Relaxed structures from a DFT study of an adlayer of dmbd on Ru(0001)

They can include metastable forms and reference structures, such as a clean host or a free molecule. Learned potentials proposed many of the starting structures, and made any amorphous part.

A slab (C18H30Ru100), relaxed in rev-vdW-DF2 with the first 50 atoms held:
148
Lattice="13.5531 0 0 -6.7765 11.7373 0 0 0 25" pbc="T T F"
Ru 0 1.565 6
Ru 2.711 1.565 6
Ru 5.421 1.565 6
Ru 8.132 1.565 6
Ru 10.842 1.565 6
Ru -1.355 3.912 6
Ru 1.355 3.912 6
Ru 4.066 3.912 6
Ru 6.777 3.912 6
Ru 9.487 3.912 6
Ru -2.711 6.26 6
Ru 0 6.26 6
Ru 2.711 6.26 6
Ru 5.421 6.26 6
Ru 8.132 6.26 6
Ru -4.066 8.607 6
Ru -1.355 8.607 6
Ru 1.355 8.607 6
Ru 4.066 8.607 6
Ru 6.776 8.607 6
Ru -5.421 10.955 6
Ru -2.711 10.955 6
Ru 0 10.955 6
Ru 2.711 10.955 6
Ru 5.421 10.955 6
Ru 1.355 0.782 8.138
Ru 4.066 0.782 8.138
Ru 6.777 0.782 8.138
Ru 9.487 0.782 8.138
Ru 12.198 0.782 8.138
Ru 0 3.13 8.138
Ru 2.711 3.13 8.138
Ru 5.421 3.13 8.138
Ru 8.132 3.13 8.138
Ru 10.843 3.13 8.138
Ru -1.355 5.477 8.138
Ru 1.355 5.477 8.138
Ru 4.066 5.477 8.138
Ru 6.777 5.477 8.138
Ru 9.487 5.477 8.138
Ru -2.711 7.825 8.138
Ru 0 7.825 8.138
Ru 2.711 7.825 8.138
Ru 5.421 7.825 8.138
Ru 8.132 7.825 8.138
Ru -4.066 10.172 8.138
Ru -1.355 10.172 8.138
Ru 1.355 10.172 8.138
Ru 4.066 10.172 8.138
Ru 6.777 10.172 8.138
Ru 0.002 1.565 10.274
Ru 2.715 1.561 10.265
Ru 5.41 1.557 10.288
Ru 8.131 1.557 10.28
Ru 10.841 1.568 10.278
Ru -1.361 3.916 10.272
Ru 1.355 3.919 10.279
Ru 4.074 3.918 10.263
Ru 6.78 3.911 10.27
Ru 9.484 3.917 10.269
Ru -2.713 6.255 10.269
Ru -0.006 6.254 10.276
Ru 2.714 6.264 10.27
Ru 5.424 6.253 10.278
Ru 8.125 6.255 10.267
Ru -4.063 8.607 10.286
Ru -1.361 8.609 10.275
Ru 1.357 8.615 10.27
Ru 4.06 8.606 10.276
Ru 6.768 8.613 10.279
Ru -5.42 10.96 10.263
Ru -2.712 10.958 10.272
Ru 0.009 10.953 10.271
Ru 2.712 10.952 10.26
Ru 5.432 10.96 10.28
Ru 6.782 0.792 12.324
Ru 9.501 0.806 12.324
Ru 12.162 0.788 12.328
Ru 5.418 3.139 12.316
Ru 8.133 3.086 12.331
Ru 10.853 3.105 12.33
Ru 2.705 3.179 12.343
Ru -1.346 5.429 12.327
Ru 4.075 5.453 12.323
Ru -2.692 7.843 12.344
Ru -0.036 7.792 12.339
Ru 5.422 7.842 12.325
Ru 8.129 7.872 12.341
Ru -4.058 10.165 12.329
Ru -1.36 10.161 12.312
Ru 4.11 10.193 12.329
Ru 6.76 10.157 12.327
Ru 1.353 0.791 12.407
Ru 4.097 0.789 12.432
Ru -0.023 3.162 12.356
Ru 1.344 5.49 12.351
Ru 6.742 5.48 12.441
Ru 9.493 5.49 12.417
Ru 2.696 7.823 12.409
Ru 1.345 10.202 12.452
C 1.475 2.293 14.115
C 9.364 6.957 14.132
C 1.342 7.232 14.128
H 2.361 2.978 14.322
H 0.289 7.633 14.311
H 8.471 7.633 14.327
C 1.638 0.9 14.545
H 0.572 2.796 14.53
H -3.288 7.459 14.549
C 2.435 8.115 14.541
C 2.983 0.326 14.623
C 4.187 1.101 14.605
C 7.85 4.997 14.628
C 9.2 5.563 14.553
C 6.659 5.787 14.615
H 1.38 6.21 14.564
C 2.202 9.568 14.612
H -4.355 9.931 14.632
C 0.903 10.164 14.61
H 8.382 2.849 14.654
H 4.315 10.217 14.67
H 4.139 2.168 14.839
H 0.021 9.554 14.828
H 6.717 6.853 14.851
H 5.073 0.609 15.018
H 5.766 5.303 15.021
H 0.841 11.179 15.015
H 6.693 3.231 15.113
H -2.659 10.279 15.102
H 3.117 11.475 15.091
H -0.428 0.765 15.153
C 7.729 3.59 15.169
H -2.292 5.414 15.172
H 3.623 6.444 15.203
C 3.336 10.401 15.168
C -3.689 10.652 15.158
H 7.206 10.955 15.244
H 10.393 3.873 15.256
H 4.489 7.992 15.272
C 0.54 0.302 15.4
C 10.288 4.958 15.413
C 3.509 7.516 15.424
H 8.045 3.579 16.23
H 3.49 10.15 16.235
H -4.012 10.634 16.217
H 0.745 0.477 16.475
H 10.077 5.134 16.486
H 3.239 7.623 16.493

A slab (C24H40Ru100), relaxed in rev-vdW-DF2 with the first 50 atoms held:
164
Lattice="13.5531 0 0 -6.7765 11.7373 0 0 0 25" pbc="T T F"
Ru 0 1.565 6
Ru 2.711 1.565 6
Ru 5.421 1.565 6
Ru 8.132 1.565 6
Ru 10.842 1.565 6
Ru -1.355 3.912 6
Ru 1.355 3.912 6
Ru 4.066 3.912 6
Ru 6.777 3.912 6
Ru 9.487 3.912 6
Ru -2.711 6.26 6
Ru 0 6.26 6
Ru 2.711 6.26 6
Ru 5.421 6.26 6
Ru 8.132 6.26 6
Ru -4.066 8.607 6
Ru -1.355 8.607 6
Ru 1.355 8.607 6
Ru 4.066 8.607 6
Ru 6.776 8.607 6
Ru -5.421 10.955 6
Ru -2.711 10.955 6
Ru 0 10.955 6
Ru 2.711 10.955 6
Ru 5.421 10.955 6
Ru 1.355 0.782 8.138
Ru 4.066 0.782 8.138
Ru 6.777 0.782 8.138
Ru 9.487 0.782 8.138
Ru 12.198 0.782 8.138
Ru 0 3.13 8.138
Ru 2.711 3.13 8.138
Ru 5.421 3.13 8.138
Ru 8.132 3.13 8.138
Ru 10.843 3.13 8.138
Ru -1.355 5.477 8.138
Ru 1.355 5.477 8.138
Ru 4.066 5.477 8.138
Ru 6.777 5.477 8.138
Ru 9.487 5.477 8.138
Ru -2.711 7.825 8.138
Ru 0 7.825 8.138
Ru 2.711 7.825 8.138
Ru 5.421 7.825 8.138
Ru 8.132 7.825 8.138
Ru -4.066 10.172 8.138
Ru -1.355 10.172 8.138
Ru 1.355 10.172 8.138
Ru 4.066 10.172 8.138
Ru 6.777 10.172 8.138
Ru -0.004 1.558 10.233
Ru 6.772 3.917 10.239
Ru -4.065 8.611 10.222
Ru 2.712 1.548 10.271
Ru 5.408 1.579 10.275
Ru 8.136 1.582 10.268
Ru 10.845 1.568 10.282
Ru -1.345 3.902 10.277
Ru 1.341 3.91 10.27
Ru 4.079 3.909 10.282
Ru 9.481 3.914 10.252
Ru 5.415 6.248 10.278
Ru -2.712 6.261 10.276
Ru 0.01 6.259 10.282
Ru 2.705 6.261 10.256
Ru 8.138 6.274 10.286
Ru -1.345 8.608 10.267
Ru 1.349 8.617 10.276
Ru 4.054 8.608 10.267
Ru 6.798 8.604 10.289
Ru 5.417 10.941 10.255
Ru -5.438 10.956 10.288
Ru -2.689 10.959 10.285
Ru 0.004 10.952 10.262
Ru 2.71 10.953 10.295
Ru 1.371 0.794 12.335
Ru 4.042 0.785 12.322
Ru 6.798 0.807 12.32
Ru 9.473 0.806 12.345
Ru 12.188 0.755 12.336
Ru 2.688 3.107 12.333
Ru 8.13 3.142 12.321
Ru -1.361 5.518 12.346
Ru 1.352 5.503 12.336
Ru 6.784 5.472 12.327
Ru 9.508 5.468 12.325
Ru -2.704 7.83 12.33
Ru 0.005 7.793 12.32
Ru 2.704 7.821 12.323
Ru 5.379 7.823 12.337
Ru -4.062 10.229 12.326
Ru 4.079 10.157 12.317
Ru 10.841 3.136 12.43
Ru 4.048 5.465 12.446
Ru 8.174 7.8 12.425
Ru -1.348 10.19 12.39
Ru 1.376 10.174 12.436
Ru -0.01 3.111 12.465
Ru 5.454 3.128 12.486
Ru 6.764 10.1 12.495
C -4.147 8.732 14.004
C 8.068 0.043 14.12
C -0.248 1.679 14.107
C 2.86 4.544 14.066
C -2.526 4.617 14.127
H 12.45 0.892 14.206
H 2.632 3.411 14.2
C 6.534 4.046 14.168
H 6.777 5.167 14.247
C 5.738 9.135 14.205
H -3.965 9.866 14.187
H 7.147 0.666 14.339
H -1.668 5.37 14.273
H 5.501 8.01 14.256
H -3.267 8.179 14.431
H 8.946 0.615 14.498
C -0.666 3.006 14.536
C 11.402 3.251 14.495
C 5.164 3.727 14.546
C 4.201 4.885 14.522
H 2.023 5.109 14.526
C 8.091 8.319 14.497
H 0.655 1.255 14.587
H 10.127 5.036 14.618
C 7.105 9.456 14.562
C -1.279 10.387 14.559
C 1.25 10.396 14.61
H 7.351 3.482 14.657
C -0.012 9.714 14.698
H 4.943 9.682 14.726
H -1.309 11.455 14.8
H 0.788 7.694 15.023
H -2.105 9.851 15.034
H -0.982 7.832 15.157
H 2.672 8.883 15.293
H 3.277 10.557 15.293
H 3.956 2.149 15.444
H 9.499 2.73 15.404
H 8.799 6.505 15.448
C -0.033 8.351 15.352
H 3.595 6.739 15.46
C 2.393 9.931 15.48
H -5.255 10.999 15.548
H 10.745 1.464 15.55
H 5.709 1.893 15.572
C 10.575 2.552 15.556
C 4.921 2.66 15.595
H 0.033 4.771 15.615
C 4.296 5.909 15.633
C 8.058 7.301 15.616
H 1.125 3.364 15.726
C 0.071 3.671 15.68
H 5.304 6.331 15.727
H 7.073 6.826 15.714
C 7.339 10.469 15.665
H 6.535 11.218 15.704
H 0.059 8.484 16.448
H 10.841 2.927 16.563
H 4.915 3.108 16.608
H -0.396 3.382 16.641
H 4.042 5.443 16.606
H 8.29 7.782 16.586
H 2.129 10.029 16.551
H 7.359 9.957 16.646

A slab (C24H40Ru100), relaxed in rev-vdW-DF2 with the first 50 atoms held:
164
Lattice="13.5531 0 0 -6.7765 11.7373 0 0 0 25" pbc="T T F"
Ru 0 1.565 6
Ru 2.711 1.565 6
Ru 5.421 1.565 6
Ru 8.132 1.565 6
Ru 10.842 1.565 6
Ru -1.355 3.912 6
Ru 1.355 3.912 6
Ru 4.066 3.912 6
Ru 6.777 3.912 6
Ru 9.487 3.912 6
Ru -2.711 6.26 6
Ru 0 6.26 6
Ru 2.711 6.26 6
Ru 5.421 6.26 6
Ru 8.132 6.26 6
Ru -4.066 8.607 6
Ru -1.355 8.607 6
Ru 1.355 8.607 6
Ru 4.066 8.607 6
Ru 6.776 8.607 6
Ru -5.421 10.955 6
Ru -2.711 10.955 6
Ru 0 10.955 6
Ru 2.711 10.955 6
Ru 5.421 10.955 6
Ru 1.355 0.782 8.138
Ru 4.066 0.782 8.138
Ru 6.777 0.782 8.138
Ru 9.487 0.782 8.138
Ru 12.198 0.782 8.138
Ru 0 3.13 8.138
Ru 2.711 3.13 8.138
Ru 5.421 3.13 8.138
Ru 8.132 3.13 8.138
Ru 10.843 3.13 8.138
Ru -1.355 5.477 8.138
Ru 1.355 5.477 8.138
Ru 4.066 5.477 8.138
Ru 6.777 5.477 8.138
Ru 9.487 5.477 8.138
Ru -2.711 7.825 8.138
Ru 0 7.825 8.138
Ru 2.711 7.825 8.138
Ru 5.421 7.825 8.138
Ru 8.132 7.825 8.138
Ru -4.066 10.172 8.138
Ru -1.355 10.172 8.138
Ru 1.355 10.172 8.138
Ru 4.066 10.172 8.138
Ru 6.777 10.172 8.138
Ru 0.001 1.563 10.239
Ru 6.779 8.608 10.239
Ru 2.71 10.954 10.242
Ru 2.705 1.56 10.25
Ru 5.41 1.576 10.254
Ru 8.14 1.574 10.273
Ru 10.839 1.574 10.287
Ru -1.341 3.903 10.287
Ru 1.349 3.913 10.286
Ru 4.065 3.908 10.271
Ru 6.774 3.908 10.264
Ru 9.483 3.917 10.25
Ru -2.722 6.252 10.271
Ru 0.007 6.257 10.268
Ru 2.708 6.252 10.252
Ru 5.412 6.271 10.26
Ru 8.137 6.265 10.286
Ru -4.08 8.599 10.283
Ru -1.357 8.613 10.268
Ru 1.355 8.622 10.283
Ru 4.061 8.603 10.284
Ru 0.008 10.938 10.287
Ru -5.411 10.952 10.286
Ru -2.705 10.969 10.26
Ru 5.425 10.955 10.278
Ru 1.401 0.793 12.335
Ru 6.753 0.777 12.318
Ru 9.476 0.786 12.332
Ru 12.213 0.775 12.329
Ru 2.715 3.149 12.312
Ru -1.381 5.488 12.337
Ru 1.387 5.459 12.335
Ru 4.067 5.496 12.309
Ru 6.768 5.491 12.302
Ru 9.472 5.476 12.328
Ru -2.684 7.823 12.338
Ru -0.002 7.79 12.343
Ru 5.424 7.792 12.335
Ru -1.354 10.145 12.313
Ru 4.072 10.178 12.329
Ru 6.773 10.165 12.333
Ru 4.116 0.79 12.372
Ru 8.102 3.127 12.378
Ru 5.385 3.187 12.435
Ru 2.697 7.817 12.444
Ru -4.052 10.153 12.438
Ru 0.036 3.11 12.45
Ru 10.859 3.14 12.456
Ru 8.107 7.808 12.48
Ru 1.36 10.19 12.465
C -0.132 1.68 14.111
C 1.351 7.267 14.135
C -2.887 9.276 14.124
C 2.704 10.734 14.121
H 12.581 0.896 14.23
C 5.338 1.009 14.208
C -2.488 4.555 14.154
C 6.993 8.701 14.153
H 6.727 9.821 14.243
H 3.808 10.401 14.229
H 6.45 0.739 14.263
H -1.656 5.348 14.259
H 0.256 7.609 14.259
H -2.643 8.156 14.256
C -0.552 3.02 14.512
C 7.559 3.077 14.472
C 11.51 3.219 14.53
C 2.314 8.296 14.513
C 8.369 8.412 14.538
C -4.258 9.598 14.51
C 1.76 9.697 14.529
H 0.782 1.262 14.582
C 5.09 2.417 14.575
C 6.12 3.405 14.597
H 10.158 4.955 14.644
H 1.453 6.276 14.617
H 6.186 8.123 14.642
H -2.07 9.846 14.608
H 2.61 11.73 14.601
H 6.505 5.515 14.829
H 4.869 0.266 14.873
H 7.828 2.091 14.878
H 8.176 3.856 14.944
H 3.028 1.962 15.033
H 4.811 5.093 15.097
C 5.839 4.739 15.249
H 3.434 3.675 15.252
C 3.819 2.653 15.36
H 1.312 3.65 15.428
H 3.754 6.951 15.42
H -3.858 11.528 15.431
H 7.997 6.516 15.547
H 10.989 1.383 15.574
C 10.788 2.464 15.628
H 9.704 2.613 15.595
C 0.232 3.752 15.582
H -0.012 4.826 15.593
H -3.863 7.049 15.6
C 8.645 7.396 15.628
C 3.345 7.961 15.57
H 4.185 8.672 15.559
H -0.107 9.34 15.593
C 0.768 10.007 15.632
C -4.496 10.647 15.577
H -5.543 10.985 15.584
H 0.41 11.044 15.582
H 6.04 4.682 16.338
H 4.01 2.476 16.437
H 11.146 2.814 16.616
H -0.015 3.348 16.583
H 8.476 7.852 16.623
H 2.889 8 16.579
H 1.245 9.864 16.621
H -4.277 10.229 16.58

A slab (C24H40Ru100), relaxed in rev-vdW-DF2 with the first 50 atoms held:
164
Lattice="13.5531 0 0 -6.7765 11.7373 0 0 0 25" pbc="T T F"
Ru 0 1.565 6
Ru 2.711 1.565 6
Ru 5.421 1.565 6
Ru 8.132 1.565 6
Ru 10.842 1.565 6
Ru -1.355 3.912 6
Ru 1.355 3.912 6
Ru 4.066 3.912 6
Ru 6.777 3.912 6
Ru 9.487 3.912 6
Ru -2.711 6.26 6
Ru 0 6.26 6
Ru 2.711 6.26 6
Ru 5.421 6.26 6
Ru 8.132 6.26 6
Ru -4.066 8.607 6
Ru -1.355 8.607 6
Ru 1.355 8.607 6
Ru 4.066 8.607 6
Ru 6.776 8.607 6
Ru -5.421 10.955 6
Ru -2.711 10.955 6
Ru 0 10.955 6
Ru 2.711 10.955 6
Ru 5.421 10.955 6
Ru 1.355 0.782 8.138
Ru 4.066 0.782 8.138
Ru 6.777 0.782 8.138
Ru 9.487 0.782 8.138
Ru 12.198 0.782 8.138
Ru 0 3.13 8.138
Ru 2.711 3.13 8.138
Ru 5.421 3.13 8.138
Ru 8.132 3.13 8.138
Ru 10.843 3.13 8.138
Ru -1.355 5.477 8.138
Ru 1.355 5.477 8.138
Ru 4.066 5.477 8.138
Ru 6.777 5.477 8.138
Ru 9.487 5.477 8.138
Ru -2.711 7.825 8.138
Ru 0 7.825 8.138
Ru 2.711 7.825 8.138
Ru 5.421 7.825 8.138
Ru 8.132 7.825 8.138
Ru -4.066 10.172 8.138
Ru -1.355 10.172 8.138
Ru 1.355 10.172 8.138
Ru 4.066 10.172 8.138
Ru 6.777 10.172 8.138
Ru 2.706 6.26 10.241
Ru 2.711 10.949 10.233
Ru -5.425 10.96 10.232
Ru 8.142 1.549 10.284
Ru 10.826 1.547 10.29
Ru -0.004 1.574 10.265
Ru 2.719 1.564 10.282
Ru 5.423 1.582 10.258
Ru -1.347 3.904 10.27
Ru 1.354 3.913 10.286
Ru 4.06 3.909 10.254
Ru 6.765 3.923 10.259
Ru 9.48 3.92 10.267
Ru -2.72 6.263 10.262
Ru 0.016 6.257 10.282
Ru 5.418 6.254 10.281
Ru 8.128 6.257 10.27
Ru -4.063 8.615 10.287
Ru -1.368 8.599 10.253
Ru 1.344 8.601 10.282
Ru 4.077 8.604 10.269
Ru 6.776 8.611 10.27
Ru 0.006 10.944 10.27
Ru -2.728 10.952 10.276
Ru 5.426 10.965 10.291
Ru 1.356 0.804 12.336
Ru 6.771 0.752 12.306
Ru 0.031 3.123 12.33
Ru 2.736 3.118 12.329
Ru 8.11 3.117 12.313
Ru 10.855 3.149 12.326
Ru -1.389 5.484 12.329
Ru 4.055 5.458 12.321
Ru -2.724 7.82 12.325
Ru 2.724 7.812 12.331
Ru 8.136 7.841 12.312
Ru 5.44 7.855 12.312
Ru 4.106 10.135 12.338
Ru 6.783 10.147 12.34
Ru -1.321 10.167 12.327
Ru 1.36 10.17 12.338
Ru 9.457 0.743 12.448
Ru 4.082 0.76 12.435
Ru 5.478 3.141 12.385
Ru 9.452 5.47 12.375
Ru -0.013 7.8 12.446
Ru 12.157 0.826 12.471
Ru 1.375 5.453 12.452
Ru 6.741 5.523 12.455
Ru -4.079 10.166 12.462
C 2.483 6.381 14.108
C -1.194 6.889 14.125
C 2.886 10.988 14.074
C -5.21 11.071 14.101
C -1.542 11.626 14.133
H 1.31 0.462 14.208
C 11.906 2.214 14.178
H 7.858 3.036 14.23
C 6.748 3.333 14.199
H -1.438 5.764 14.242
H 2.722 7.512 14.22
H 3.752 10.232 14.23
H 11.06 2.99 14.258
H -1.316 10.505 14.251
C 3.862 0.222 14.502
C 10.014 0.604 14.515
C 9.023 5.377 14.487
C 1.126 6.046 14.514
C 0.174 7.211 14.518
H 1.972 10.539 14.528
C -3.846 10.778 14.526
H 6.054 0.446 14.628
C 11.496 0.871 14.553
C 6.541 4.737 14.61
C 7.586 5.713 14.607
H 3.302 5.821 14.582
H -2.014 7.456 14.608
H -6.026 10.494 14.578
H -0.748 2.626 14.669
H 7.986 7.821 14.78
H 6.292 2.59 14.872
H 9.288 4.386 14.88
H 9.656 6.143 14.96
H 6.292 7.428 15.092
H 4.512 4.301 15.22
C 7.319 7.064 15.235
H 4.31 2.136 15.421
H 1.617 4.136 15.418
H 8.123 1.008 15.507
C 3.611 1.298 15.537
H 2.592 1.708 15.453
C 5.361 4.925 15.536
H -0.256 9.12 15.479
H 5.453 10.808 15.549
C 9.196 1.216 15.633
H -0.096 4.596 15.582
C 0.935 4.984 15.579
H 5.027 5.965 15.621
C 0.401 8.247 15.601
H 1.442 8.606 15.606
H -4.276 8.928 15.594
H -2.57 9.412 15.637
C -3.603 9.79 15.647
C 12.255 0.166 15.659
H -0.248 0.485 15.701
H 9.329 2.307 15.694
H 7.549 7.037 16.319
H 5.661 4.593 16.55
H 11.8 0.412 16.637
H 9.506 0.794 16.608
H 3.73 0.888 16.559
H 1.133 5.405 16.584
H 0.199 7.807 16.598
H -3.761 10.283 16.626

A slab (C24H40Ru100), relaxed in rev-vdW-DF2 with the first 50 atoms held:
164
Lattice="13.5531 0 0 -6.7765 11.7373 0 0 0 25" pbc="T T F"
Ru 0 1.565 6
Ru 2.711 1.565 6
Ru 5.421 1.565 6
Ru 8.132 1.565 6
Ru 10.842 1.565 6
Ru -1.355 3.912 6
Ru 1.355 3.912 6
Ru 4.066 3.912 6
Ru 6.777 3.912 6
Ru 9.487 3.912 6
Ru -2.711 6.26 6
Ru 0 6.26 6
Ru 2.711 6.26 6
Ru 5.421 6.26 6
Ru 8.132 6.26 6
Ru -4.066 8.607 6
Ru -1.355 8.607 6
Ru 1.355 8.607 6
Ru 4.066 8.607 6
Ru 6.776 8.607 6
Ru -5.421 10.955 6
Ru -2.711 10.955 6
Ru 0 10.955 6
Ru 2.711 10.955 6
Ru 5.421 10.955 6
Ru 1.355 0.782 8.138
Ru 4.066 0.782 8.138
Ru 6.777 0.782 8.138
Ru 9.487 0.782 8.138
Ru 12.198 0.782 8.138
Ru 0 3.13 8.138
Ru 2.711 3.13 8.138
Ru 5.421 3.13 8.138
Ru 8.132 3.13 8.138
Ru 10.843 3.13 8.138
Ru -1.355 5.477 8.138
Ru 1.355 5.477 8.138
Ru 4.066 5.477 8.138
Ru 6.777 5.477 8.138
Ru 9.487 5.477 8.138
Ru -2.711 7.825 8.138
Ru 0 7.825 8.138
Ru 2.711 7.825 8.138
Ru 5.421 7.825 8.138
Ru 8.132 7.825 8.138
Ru -4.066 10.172 8.138
Ru -1.355 10.172 8.138
Ru 1.355 10.172 8.138
Ru 4.066 10.172 8.138
Ru 6.777 10.172 8.138
Ru -0.001 1.57 10.229
Ru 8.132 1.562 10.237
Ru 1.352 8.611 10.237
Ru 2.697 1.564 10.275
Ru 5.429 1.561 10.272
Ru 10.844 1.575 10.278
Ru -1.361 3.927 10.261
Ru 1.364 3.911 10.277
Ru 4.074 3.917 10.25
Ru 6.784 3.905 10.295
Ru 9.469 3.897 10.294
Ru -2.705 6.253 10.268
Ru -0.004 6.261 10.28
Ru 2.715 6.252 10.266
Ru 5.421 6.261 10.276
Ru 8.119 6.261 10.267
Ru -4.077 8.61 10.269
Ru -1.34 8.605 10.282
Ru 4.064 8.604 10.286
Ru 6.776 8.602 10.263
Ru -2.719 10.947 10.253
Ru -0.006 10.949 10.284
Ru 2.722 10.948 10.269
Ru -5.401 10.969 10.286
Ru 5.416 10.954 10.27
Ru 9.538 0.749 12.331
Ru 4.106 0.784 12.328
Ru 6.784 0.78 12.341
Ru 12.203 0.81 12.318
Ru 5.418 3.146 12.335
Ru 0 3.158 12.33
Ru -1.335 5.471 12.327
Ru 1.37 5.468 12.328
Ru 4.035 5.483 12.319
Ru 6.758 5.453 12.323
Ru 9.492 5.494 12.336
Ru -2.738 7.835 12.329
Ru 2.699 7.777 12.326
Ru -4.057 10.175 12.321
Ru 1.371 10.158 12.33
Ru 6.76 10.197 12.316
Ru 2.733 3.119 12.44
Ru 0.014 7.798 12.438
Ru 5.411 7.786 12.436
Ru 8.109 7.84 12.359
Ru 4.151 10.188 12.381
Ru 1.355 0.792 12.453
Ru 8.101 3.093 12.463
Ru 10.806 3.17 12.472
Ru -1.356 10.149 12.451
C 8.327 1.558 14.044
C 0.23 1.7 14.089
C 3.902 2.234 14.131
C 1.145 8.684 14.082
C -2.522 9.231 14.133
H 9.199 0.792 14.194
H 4.135 1.113 14.247
H -0.019 2.829 14.207
C 10.539 4.54 14.183
H -2.77 8.107 14.244
H 1.417 9.806 14.216
C 5.444 9.912 14.228
H 9.671 5.293 14.266
H 6.522 10.283 14.289
H 7.417 1.095 14.498
C 1.588 1.392 14.521
C 2.532 2.566 14.506
C 8.679 2.892 14.535
C 7.796 7.972 14.475
H 1.952 8.078 14.528
C -0.211 8.367 14.507
C -1.15 9.542 14.52
H -0.592 1.126 14.56
H 4.719 2.804 14.618
C 10.157 3.184 14.553
C 6.381 7.581 14.594
C 5.297 8.508 14.638
H -3.335 9.799 14.624
H -2.124 4.967 14.675
H 6.828 5.471 14.663
H 8.024 8.99 14.823
H 4.873 10.639 14.83
H 8.466 7.25 14.965
H 5.139 5.837 15.08
C 6.169 6.205 15.173
H 3.018 4.485 15.387
H 0.273 6.454 15.406
H 3.656 7.265 15.418
C 2.307 3.657 15.533
H 1.292 4.079 15.461
H 3.408 9.028 15.544
H -1.567 11.448 15.491
C 1.793 0.382 15.631
H 10.902 1.404 15.574
H 6.81 3.346 15.56
H -1.438 6.92 15.572
C -0.406 7.304 15.569
C 4.157 8.227 15.593
C -0.913 10.572 15.606
H 0.13 10.927 15.607
H -5.7 11.287 15.565
H -3.969 11.695 15.616
C 10.932 2.502 15.663
H -1.57 2.82 15.687
C 7.896 3.411 15.724
H 8.151 4.454 15.955
H 6.464 6.189 16.241
H 1.655 0.866 16.617
H 8.137 2.808 16.621
H 10.489 2.766 16.642
H 2.441 3.26 16.559
H -0.205 7.722 16.575
H 4.554 8.207 16.626
H -1.111 10.13 16.602
